Relaxed crystal structures

Sr16YCo7Nb8O48 (Fm-3m), relaxed in r2SCAN+U:
{"group": "Fm-3m", "cell": {"a": 15.694}, "sites": [["Sr", "32f", 0.1272, 0.1272, 0.1272], ["Sr", "32f", 0.3745, 0.3745, 0.3745], ["Y", "4a", 0, 0, 0], ["Co", "4b", 0.5, 0.5, 0.5], ["Co", "24d", 0, 0.25, 0.25], ["Nb", "8c", 0.25, 0.25, 0.25], ["Nb", "24e", 0.256, 0, 0], ["O", "24e", 0.1344, 0, 0], ["O", "24e", 0.38, 0, 0], ["O", "48g", 0.1236, 0.25, 0.25], ["O", "96j", 0, 0.127, 0.2522]]}

Sr16ZnCo7Nb8O48 (Fm-3m), relaxed in r2SCAN+U:
{"group": "Fm-3m", "cell": {"a": 15.618}, "sites": [["Sr", "32f", 0.1252, 0.1252, 0.1252], ["Sr", "32f", 0.3747, 0.3747, 0.3747], ["Zn", "4a", 0, 0, 0], ["Co", "4b", 0.5, 0.5, 0.5], ["Co", "24d", 0, 0.25, 0.25], ["Nb", "8c", 0.25, 0.25, 0.25], ["Nb", "24e", 0.2504, 0, 0], ["O", "24e", 0.1291, 0, 0], ["O", "24e", 0.38, 0, 0], ["O", "48g", 0.1235, 0.25, 0.25], ["O", "96j", 0, 0.1267, 0.2514]]}

Sr16Co7Nb8SbO48 (C2/m), relaxed in r2SCAN+U:
{"group": "C2/m", "cell": {"a": 19.495, "b": 11.187, "c": 11.264, "beta": 125.23}, "sites": [["Sr", "4i", 0.1249, 0, 0.38], ["Sr", "4i", 0.1258, 0, 0.872], ["Sr", "4i", 0.3708, 0, 0.1101], ["Sr", "4i", 0.3714, 0, 0.6252], ["Sr", "8j", 0.1259, 0.251, 0.1247], ["Sr", "8j", 0.1268, 0.2436, 0.6263], ["Co", "2a", 0, 0, 0], ["Co", "2b", 0, 0.5, 0], ["Co", "2c", 0, 0, 0.5], ["Co", "4e", 0.25, 0.25, 0], ["Co", "4f", 0.25, 0.25, 0.5], ["Nb", "4i", 0.2477, 0, 0.248], ["Nb", "4i", 0.2502, 0, 0.7477], ["Nb", "8j", 0.0006, 0.2471, 0.7544], ["Sb", "2d", 0, 0.5, 0.5], ["O", "4i", 0.1263, 0, 0.6416], ["O", "4i", 0.13, 0, 0.1567], ["O", "4i", 0.3736, 0, 0.8546], ["O", "4i", 0.3784, 0, 0.3403], ["O", "8j", 0.0087, 0.1265, 0.3848], ["O", "8j", 0.0098, 0.3771, 0.8829], ["O", "8j", 0.0172, 0.1284, 0.8888], ["O", "8j", 0.02, 0.3767, 0.3986], ["O", "8j", 0.1217, 0.2442, 0.3473], ["O", "8j", 0.1224, 0.2595, 0.8469], ["O", "8j", 0.2326, 0.3757, 0.6177], ["O", "8j", 0.2359, 0.1247, 0.1035], ["O", "8j", 0.2409, 0.1223, 0.6113], ["O", "8j", 0.2415, 0.3741, 0.1228]]}

TlSr16Co7Nb8O48 (Fm-3m), no spin, relaxed in r2SCAN+U:
{"group": "Fm-3m", "cell": {"a": 15.684}, "sites": [["Sr", "32f", 0.1268, 0.1268, 0.1268], ["Sr", "32f", 0.3744, 0.3744, 0.3744], ["Tl", "4a", 0, 0, 0], ["Co", "4b", 0.5, 0.5, 0.5], ["Co", "24d", 0, 0.25, 0.25], ["Nb", "8c", 0.25, 0.25, 0.25], ["Nb", "24e", 0.2559, 0, 0], ["O", "24e", 0.1343, 0, 0], ["O", "24e", 0.3797, 0, 0], ["O", "48g", 0.1236, 0.25, 0.25], ["O", "96j", 0, 0.127, 0.2522]]}

Sr16MgCo7Nb8O48 (R-3), relaxed in r2SCAN+U:
{"group": "R-3", "cell": {"a": 11.043, "c": 27.009}, "sites": [["Sr", "6c", 0, 0, 0.1253], ["Sr", "6c", 0, 0, 0.3751], ["Sr", "18f", 0.0006, 0.4999, 0.8751], ["Sr", "18f", 0.0024, 0.5015, 0.3751], ["Mg", "3a", 0, 0, 0], ["Co", "3b", 0, 0, 0.5], ["Co", "9d", 0.5, 0, 0.5], ["Co", "9e", 0.5, 0, 0], ["Nb", "6c", 0, 0, 0.2499], ["Nb", "18f", 0.0006, 0.4996, 0.7499], ["O", "18f", 0.0005, 0.2596, 0.1271], ["O", "18f", 0.0006, 0.7434, 0.3739], ["O", "18f", 0.0032, 0.2446, 0.8751], ["O", "18f", 0.0053, 0.243, 0.3758], ["O", "18f", 0.0698, 0.1601, 0.54], ["O", "18f", 0.0724, 0.1711, 0.0428], ["O", "18f", 0.0793, 0.9106, 0.2921], ["O", "18f", 0.0794, 0.9107, 0.7922]]}

Sr16BiCo7Nb8O48 (P-1), relaxed in r2SCAN+U:
{"group": "P-1", "cell": {"a": 11.206, "b": 11.239, "c": 11.264, "alpha": 119.78, "beta": 119.38, "gamma": 90.3}, "sites": [["Sr", "2i", 0.1222, 0.3676, 0.7433], ["Sr", "2i", 0.1306, 0.3934, 0.2625], ["Sr", "2i", 0.1341, 0.8779, 0.7529], ["Sr", "2i", 0.1353, 0.8688, 0.2598], ["Sr", "2i", 0.3734, 0.6292, 0.7483], ["Sr", "2i", 0.3751, 0.6221, 0.2476], ["Sr", "2i", 0.3764, 0.1192, 0.7484], ["Sr", "2i", 0.3889, 0.1383, 0.2659], ["Bi", "1a", 0, 0, 0], ["Co", "1b", 0, 0, 0.5], ["Co", "1c", 0, 0.5, 0], ["Co", "1d", 0.5, 0, 0], ["Co", "1e", 0.5, 0.5, 0], ["Co", "1f", 0.5, 0, 0.5], ["Co", "1g", 0, 0.5, 0.5], ["Co", "1h", 0.5, 0.5, 0.5], ["Nb", "2i", 0.2482, 0.7516, 0.5], ["Nb", "2i", 0.251, 0.2527, 0.5065], ["Nb", "2i", 0.2516, 0.744, 0.9972], ["Nb", "2i", 0.2546, 0.2545, 0.0005], ["O", "2i", 0.0818, 0.127, 0.956], ["O", "2i", 0.0981, 0.1318, 0.4676], ["O", "2i", 0.1045, 0.6436, 0.9888], ["O", "2i", 0.1088, 0.6331, 0.4854], ["O", "2i", 0.1249, 0.6493, 0.7551], ["O", "2i", 0.1325, 0.1648, 0.2529], ["O", "2i", 0.1357, 0.396, 0.9977], ["O", "2i", 0.1381, 0.6338, 0.2546], ["O", "2i", 0.143, 0.8879, 0.5002], ["O", "2i", 0.145, 0.4042, 0.5221], ["O", "2i", 0.146, 0.1475, 0.7591], ["O", "2i", 0.1666, 0.914, 0.0257], ["O", "2i", 0.3457, 0.6024, 0.9761], ["O", "2i", 0.3488, 0.3615, 0.2437], ["O", "2i", 0.3498, 0.1103, 0.4737], ["O", "2i", 0.3556, 0.1152, 0.0039], ["O", "2i", 0.3651, 0.3482, 0.7409], ["O", "2i", 0.3686, 0.8727, 0.7459], ["O", "2i", 0.3705, 0.6255, 0.5076], ["O", "2i", 0.3796, 0.8573, 0.2429], ["O", "2i", 0.3922, 0.876, 0.5074], ["O", "2i", 0.3988, 0.3867, 0.5284], ["O", "2i", 0.3995, 0.8655, 0.0052], ["O", "2i", 0.4013, 0.3783, 0.0348]]}

Sr16Co7ScNb8O48 (Fm-3m), relaxed in r2SCAN+U:
{"group": "Fm-3m", "cell": {"a": 15.624}, "sites": [["Sr", "32f", 0.1252, 0.1252, 0.1252], ["Sr", "32f", 0.3738, 0.3738, 0.3738], ["Co", "4a", 0, 0, 0], ["Co", "24d", 0, 0.25, 0.25], ["Sc", "4b", 0.5, 0.5, 0.5], ["Nb", "8c", 0.25, 0.25, 0.25], ["Nb", "24e", 0.2466, 0, 0], ["O", "24e", 0.1213, 0, 0], ["O", "24e", 0.3706, 0, 0], ["O", "48g", 0.1234, 0.25, 0.25], ["O", "96j", 0, 0.127, 0.2489]]}

Sr16Co7ScNb8O48 (Fm-3m), relaxed in HSE06:
{"group": "Fm-3m", "cell": {"a": 15.571}, "sites": [["Sr", "32f", 0.1252, 0.1252, 0.1252], ["Sr", "32f", 0.3737, 0.3737, 0.3737], ["Co", "4a", 0, 0, 0], ["Co", "24d", 0, 0.25, 0.25], ["Sc", "4b", 0.5, 0.5, 0.5], ["Nb", "8c", 0.25, 0.25, 0.25], ["Nb", "24e", 0.2465, 0, 0], ["O", "24e", 0.1214, 0, 0], ["O", "24e", 0.3702, 0, 0], ["O", "48g", 0.1235, 0.25, 0.25], ["O", "96j", 0, 0.1269, 0.2488]]}

Sr16Co7CrNb8O48 (C2/m), relaxed in r2SCAN+U:
{"group": "C2/m", "cell": {"a": 19.096, "b": 11.025, "c": 11.03, "beta": 125.28}, "sites": [["Sr", "4i", 0.1251, 0, 0.3752], ["Sr", "4i", 0.1249, 0, 0.8748], ["Sr", "4i", 0.3745, 0, 0.6257], ["Sr", "4i", 0.3745, 0, 0.1232], ["Sr", "8j", 0.1249, 0.2499, 0.1249], ["Sr", "8j", 0.1255, 0.249, 0.6255], ["Co", "2a", 0, 0, 0], ["Co", "2b", 0, 0.5, 0], ["Co", "2c", 0, 0, 0.5], ["Co", "4e", 0.25, 0.25, 0], ["Co", "4f", 0.25, 0.25, 0.5], ["Cr", "2d", 0, 0.5, 0.5], ["Nb", "4i", 0.2489, 0, 0.2488], ["Nb", "4i", 0.25, 0, 0.75], ["Nb", "8j", 0.0001, 0.2489, 0.249], ["O", "4i", 0.1226, 0, 0.1296], ["O", "4i", 0.1234, 0, 0.6282], ["O", "4i", 0.3746, 0, 0.3665], ["O", "4i", 0.3766, 0, 0.872], ["O", "8j", 0.0024, 0.1229, 0.3788], ["O", "8j", 0.0023, 0.3763, 0.8794], ["O", "8j", 0.0035, 0.1227, 0.8808], ["O", "8j", 0.004, 0.3746, 0.3787], ["O", "8j", 0.1268, 0.2483, 0.3705], ["O", "8j", 0.1266, 0.2511, 0.8708], ["O", "8j", 0.2458, 0.1268, 0.1192], ["O", "8j", 0.2467, 0.3734, 0.62], ["O", "8j", 0.2476, 0.1266, 0.6211], ["O", "8j", 0.2477, 0.3734, 0.121]]}

Sr16Co7InNb8O48 (Fm-3m), relaxed in r2SCAN+U:
{"group": "Fm-3m", "cell": {"a": 15.647}, "sites": [["Sr", "32f", 0.1253, 0.1253, 0.1253], ["Sr", "32f", 0.3735, 0.3735, 0.3735], ["Co", "4a", 0, 0, 0], ["Co", "24d", 0, 0.25, 0.25], ["In", "4b", 0.5, 0.5, 0.5], ["Nb", "8c", 0.25, 0.25, 0.25], ["Nb", "24e", 0.2457, 0, 0], ["O", "24e", 0.1209, 0, 0], ["O", "24e", 0.3686, 0, 0], ["O", "48g", 0.1235, 0.25, 0.25], ["O", "96j", 0, 0.127, 0.2484]]}
